Relaxed structures from a DFT study of the etch step *WOCl3 + *Cl → WOCl4(g) (the W is an adatom, and takes Cl from the terrace) on W(110) with 0.9 Cl per nm² on its terrace

They can include metastable forms and reference structures, such as a clean host or a free molecule. Learned potentials proposed many of the starting structures, and made any amorphous part.

A slab (4 Cl, 1 O and 65 W atoms), relaxed in r2SCAN+rVV10 with the first 32 atoms held:
70
Lattice="10.9511 0 0 -3.6504 10.3248 0 0 0 22.5" pbc="T T F"
W 0.913 1.291 6
W 3.65 1.291 6
W 6.388 1.291 6
W 9.126 1.291 6
W 0 3.872 6
W 2.738 3.872 6
W 5.475 3.872 6
W 8.213 3.872 6
W -0.913 6.453 6
W 1.825 6.453 6
W 4.563 6.453 6
W 7.301 6.453 6
W -1.825 9.034 6
W 0.913 9.034 6
W 3.65 9.034 6
W 6.388 9.034 6
W 0 0 8.235
W 2.738 0 8.235
W 5.476 0 8.235
W 8.213 0 8.235
W -0.913 2.581 8.235
W 1.825 2.581 8.235
W 4.563 2.581 8.235
W 7.301 2.581 8.235
W -1.825 5.162 8.235
W 0.913 5.162 8.235
W 3.65 5.162 8.235
W 6.388 5.162 8.235
W -2.738 7.744 8.235
W 0 7.744 8.235
W 2.738 7.744 8.235
W 5.475 7.744 8.235
W 0.917 1.287 10.491
W 3.661 1.298 10.456
W 6.407 1.284 10.489
W 9.128 1.291 10.485
W -0.005 3.862 10.471
W 2.739 3.859 10.465
W 5.452 3.882 10.504
W 8.207 3.868 10.477
W 1.826 6.43 10.453
W 4.545 6.443 10.492
W 7.301 6.44 10.472
W -0.923 6.453 10.462
W -1.816 9.028 10.494
W 0.901 9.044 10.461
W 3.683 9.044 10.468
W 6.397 9.05 10.475
W 5.44 0.027 12.594
W 10.912 0.054 12.642
W -0.908 2.577 12.64
W 1.844 2.597 12.62
W 4.554 2.59 12.639
W 7.314 2.572 12.639
W 0.904 5.137 12.581
W -1.8 5.171 12.63
W 5.489 7.737 12.622
W 2.684 7.761 12.586
W 2.784 0.026 12.664
W 6.462 5.133 12.668
W -2.66 7.723 12.653
W 0.04 7.728 12.681
W 4.564 10.283 12.813
W 3.645 5.134 12.919
Cl -2.376 9.473 14.544
W 3.971 7.461 14.701
O 3.673 5.584 14.801
Cl 6.387 6.775 14.819
Cl 1.501 7.739 14.96
Cl 4.405 9.796 15.393

A slab (4 Cl, 1 O and 65 W atoms), relaxed in r2SCAN+rVV10 with the first 32 atoms held:
70
Lattice="10.9511 0 0 -3.6504 10.3248 0 0 0 22.5" pbc="T T F"
W 0.913 1.291 6
W 3.65 1.291 6
W 6.388 1.291 6
W 9.126 1.291 6
W 0 3.872 6
W 2.738 3.872 6
W 5.475 3.872 6
W 8.213 3.872 6
W -0.913 6.453 6
W 1.825 6.453 6
W 4.563 6.453 6
W 7.301 6.453 6
W -1.825 9.034 6
W 0.913 9.034 6
W 3.65 9.034 6
W 6.388 9.034 6
W 0 0 8.235
W 2.738 0 8.235
W 5.476 0 8.235
W 8.213 0 8.235
W -0.913 2.581 8.235
W 1.825 2.581 8.235
W 4.563 2.581 8.235
W 7.301 2.581 8.235
W -1.825 5.162 8.235
W 0.913 5.162 8.235
W 3.65 5.162 8.235
W 6.388 5.162 8.235
W -2.738 7.744 8.235
W 0 7.744 8.235
W 2.738 7.744 8.235
W 5.475 7.744 8.235
W 0.909 1.292 10.483
W 3.65 1.295 10.468
W 6.402 1.272 10.477
W 9.121 1.295 10.483
W -0.007 3.871 10.485
W 2.737 3.863 10.462
W 5.451 3.882 10.497
W 8.214 3.869 10.481
W 1.831 6.427 10.467
W 4.539 6.447 10.481
W -0.914 6.461 10.471
W 7.311 6.452 10.476
W -1.812 9.028 10.477
W 0.908 9.033 10.466
W 3.681 9.041 10.472
W 6.394 9.05 10.457
W 0.017 0.016 12.6
W 2.755 0.008 12.636
W 5.446 0.043 12.595
W -0.869 2.547 12.639
W 1.855 2.594 12.636
W 4.537 2.596 12.635
W 0.909 5.13 12.592
W 6.383 5.15 12.594
W 2.687 7.761 12.6
W 5.518 7.752 12.632
W 7.318 2.543 12.661
W -1.801 5.147 12.663
W -2.71 7.742 12.661
W -0.018 7.768 12.679
W 8.204 -0.001 12.793
W 3.676 5.159 12.969
Cl 7.657 4.233 14.563
W 4.046 7.554 14.709
O 3.821 5.656 14.83
Cl 1.537 7.67 14.942
Cl 6.509 7.509 15.016
Cl 4.232 9.942 15.334

A slab (4 Cl, 1 O and 65 W atoms), relaxed in r2SCAN+rVV10 with the first 32 atoms held:
70
Lattice="10.9511 0 0 -3.6504 10.3248 0 0 0 22.5" pbc="T T F"
W 0.913 1.291 6
W 3.65 1.291 6
W 6.388 1.291 6
W 9.126 1.291 6
W 0 3.872 6
W 2.738 3.872 6
W 5.475 3.872 6
W 8.213 3.872 6
W -0.913 6.453 6
W 1.825 6.453 6
W 4.563 6.453 6
W 7.301 6.453 6
W -1.825 9.034 6
W 0.913 9.034 6
W 3.65 9.034 6
W 6.388 9.034 6
W 0 0 8.235
W 2.738 0 8.235
W 5.476 0 8.235
W 8.213 0 8.235
W -0.913 2.581 8.235
W 1.825 2.581 8.235
W 4.563 2.581 8.235
W 7.301 2.581 8.235
W -1.825 5.162 8.235
W 0.913 5.162 8.235
W 3.65 5.162 8.235
W 6.388 5.162 8.235
W -2.738 7.744 8.235
W 0 7.744 8.235
W 2.738 7.744 8.235
W 5.475 7.744 8.235
W -0.02 3.835 10.429
W 3.663 9.055 10.445
W 0.92 1.279 10.483
W 3.645 1.289 10.486
W 6.377 1.3 10.473
W 9.12 1.288 10.479
W 2.728 3.864 10.484
W 5.456 3.879 10.476
W 8.195 3.877 10.466
W -0.905 6.455 10.48
W 1.836 6.456 10.475
W 4.56 6.47 10.491
W 7.299 6.458 10.487
W -1.796 9.025 10.48
W 0.929 9.02 10.499
W 6.409 9.032 10.481
W 0.018 0.004 12.627
W 5.467 0.041 12.631
W 8.228 0.019 12.593
W 4.565 2.596 12.64
W 7.293 2.61 12.641
W 10.013 2.573 12.606
W 0.853 5.113 12.584
W 9.119 5.127 12.6
W 5.455 7.809 12.629
W -0.913 10.31 12.637
W 1.859 2.551 12.683
W 6.411 5.144 12.672
W -2.71 7.726 12.675
W 2.77 7.816 12.708
W 3.678 5.155 12.795
W -0.016 7.687 12.786
Cl 6.686 6.878 14.568
W 1.899 6.234 14.694
Cl 0.926 3.766 14.804
O 3.461 5.242 14.783
Cl 2.989 8.295 15.215
Cl -0.15 7.376 15.372

A molecule (4 Cl, 1 O and 1 W atoms), relaxed in r2SCAN+rVV10:
6
pbc="F F F"
W -0.033 -0.123 0.11
O -0.36 -1.365 1.226
Cl 0.433 1.619 -1.456
Cl -1.42 1.312 1.132
Cl -0.774 -1.337 -1.623
Cl 2.153 -0.106 0.61

A slab (4 Cl, 1 O and 65 W atoms), relaxed in r2SCAN+rVV10 with the first 32 atoms held:
70
Lattice="10.9511 0 0 -3.6504 10.3248 0 0 0 22.5" pbc="T T F"
W 0.913 1.291 6
W 3.65 1.291 6
W 6.388 1.291 6
W 9.126 1.291 6
W 0 3.872 6
W 2.738 3.872 6
W 5.475 3.872 6
W 8.213 3.872 6
W -0.913 6.453 6
W 1.825 6.453 6
W 4.563 6.453 6
W 7.301 6.453 6
W -1.825 9.034 6
W 0.913 9.034 6
W 3.65 9.034 6
W 6.388 9.034 6
W 0 0 8.235
W 2.738 0 8.235
W 5.476 0 8.235
W 8.213 0 8.235
W -0.913 2.581 8.235
W 1.825 2.581 8.235
W 4.563 2.581 8.235
W 7.301 2.581 8.235
W -1.825 5.162 8.235
W 0.913 5.162 8.235
W 3.65 5.162 8.235
W 6.388 5.162 8.235
W -2.738 7.744 8.235
W 0 7.744 8.235
W 2.738 7.744 8.235
W 5.475 7.744 8.235
W 0.915 1.293 10.472
W 3.657 1.284 10.473
W 6.392 1.281 10.473
W 9.138 1.302 10.466
W -0.009 3.88 10.488
W 2.729 3.86 10.458
W 5.465 3.875 10.478
W 8.197 3.871 10.458
W 1.821 6.427 10.485
W -0.912 6.451 10.486
W 4.556 6.46 10.495
W 7.288 6.461 10.49
W -1.814 9.033 10.471
W 0.923 9.041 10.474
W 3.674 9.036 10.486
W 6.397 9.048 10.465
W 0.004 0.004 12.62
W 4.576 2.543 12.622
W 1.813 2.575 12.614
W 7.313 2.578 12.601
W 10.039 2.566 12.623
W 8.193 7.792 12.626
W -0.909 10.297 12.637
W 5.423 0.031 12.667
W 8.233 0.005 12.659
W 0.95 5.112 12.68
W 6.429 5.115 12.661
W 3.605 5.171 12.709
W 9.082 5.158 12.67
W 2.731 7.748 12.686
W -0.021 7.76 12.662
W 5.559 7.752 12.78
Cl -0.408 6.044 14.546
Cl 3.089 9.528 14.635
W 3.807 6.757 14.831
O 5.391 7.675 14.766
Cl 4.903 4.565 14.876
Cl 2.336 6.548 16.564

A slab (4 Cl, 1 O and 65 W atoms), relaxed in r2SCAN+rVV10 with the first 32 atoms held:
70
Lattice="10.9511 0 0 -3.6504 10.3248 0 0 0 22.5" pbc="T T F"
W 0.913 1.291 6
W 3.65 1.291 6
W 6.388 1.291 6
W 9.126 1.291 6
W 0 3.872 6
W 2.738 3.872 6
W 5.475 3.872 6
W 8.213 3.872 6
W -0.913 6.453 6
W 1.825 6.453 6
W 4.563 6.453 6
W 7.301 6.453 6
W -1.825 9.034 6
W 0.913 9.034 6
W 3.65 9.034 6
W 6.388 9.034 6
W 0 0 8.235
W 2.738 0 8.235
W 5.476 0 8.235
W 8.213 0 8.235
W -0.913 2.581 8.235
W 1.825 2.581 8.235
W 4.563 2.581 8.235
W 7.301 2.581 8.235
W -1.825 5.162 8.235
W 0.913 5.162 8.235
W 3.65 5.162 8.235
W 6.388 5.162 8.235
W -2.738 7.744 8.235
W 0 7.744 8.235
W 2.738 7.744 8.235
W 5.475 7.744 8.235
W 0.914 1.277 10.473
W 3.642 1.291 10.474
W 6.387 1.294 10.456
W 9.132 1.296 10.486
W -0.003 3.867 10.492
W 2.703 3.855 10.462
W 5.488 3.87 10.461
W 8.206 3.887 10.475
W -0.895 6.448 10.503
W 1.824 6.449 10.494
W 4.572 6.468 10.491
W 7.297 6.469 10.483
W -1.813 9.028 10.478
W 0.918 9.036 10.47
W 3.673 9.049 10.466
W 6.4 9.035 10.477
W 5.48 0.02 12.626
W 8.209 0.048 12.6
W 4.602 2.533 12.618
W 7.3 2.576 12.637
W 10.019 2.579 12.612
W 3.657 5.076 12.569
W 9.074 5.147 12.624
W 8.186 7.735 12.64
W -0.917 10.316 12.635
W 7.3 10.296 12.623
W 1.839 2.565 12.671
W 6.407 5.132 12.691
W 5.473 7.748 12.74
W -0.035 7.779 12.708
W 2.735 7.818 12.659
W 0.943 5.182 12.808
O 4.053 7.549 14.276
W 2.717 6.19 14.736
Cl 4.864 4.717 14.761
Cl 1.513 3.749 14.909
Cl 0.291 6.672 14.941
Cl 2.818 6.164 17.083

A slab (4 Cl, 1 O and 65 W atoms), relaxed in r2SCAN+rVV10 with the first 32 atoms held:
70
Lattice="10.9511 0 0 -3.6504 10.3248 0 0 0 22.5" pbc="T T F"
W 0.913 1.291 6
W 3.65 1.291 6
W 6.388 1.291 6
W 9.126 1.291 6
W 0 3.872 6
W 2.738 3.872 6
W 5.475 3.872 6
W 8.213 3.872 6
W -0.913 6.453 6
W 1.825 6.453 6
W 4.563 6.453 6
W 7.301 6.453 6
W -1.825 9.034 6
W 0.913 9.034 6
W 3.65 9.034 6
W 6.388 9.034 6
W 0 0 8.235
W 2.738 0 8.235
W 5.476 0 8.235
W 8.213 0 8.235
W -0.913 2.581 8.235
W 1.825 2.581 8.235
W 4.563 2.581 8.235
W 7.301 2.581 8.235
W -1.825 5.162 8.235
W 0.913 5.162 8.235
W 3.65 5.162 8.235
W 6.388 5.162 8.235
W -2.738 7.744 8.235
W 0 7.744 8.235
W 2.738 7.744 8.235
W 5.475 7.744 8.235
W 0.92 1.281 10.468
W 3.651 1.281 10.458
W 6.38 1.302 10.471
W 9.127 1.287 10.486
W -0.02 3.854 10.452
W 2.735 3.875 10.481
W 5.465 3.88 10.497
W 8.202 3.873 10.476
W -0.909 6.436 10.482
W 1.839 6.447 10.486
W 4.569 6.46 10.528
W 7.314 6.455 10.483
W -1.818 9.026 10.471
W 0.912 9.036 10.472
W 6.401 9.025 10.475
W 3.666 9.05 10.457
W 2.714 0.027 12.613
W 5.481 0.04 12.648
W 8.239 0.002 12.607
W 7.349 2.54 12.643
W -0.902 2.552 12.6
W 1.83 2.561 12.627
W -2.736 7.746 12.623
W 2.756 7.825 12.625
W 7.312 10.291 12.639
W 4.565 2.572 12.661
W 0.901 5.084 12.664
W 6.504 5.115 12.663
W -1.818 5.178 12.726
W 5.475 7.718 12.741
W 0.018 7.777 12.655
W 3.615 5.187 12.81
O 3.989 6.938 14.053
Cl 5.111 4.176 14.558
W 1.964 6.277 14.623
Cl 1.324 8.656 14.775
Cl -0.393 5.252 14.961
Cl 2.614 5.231 16.566
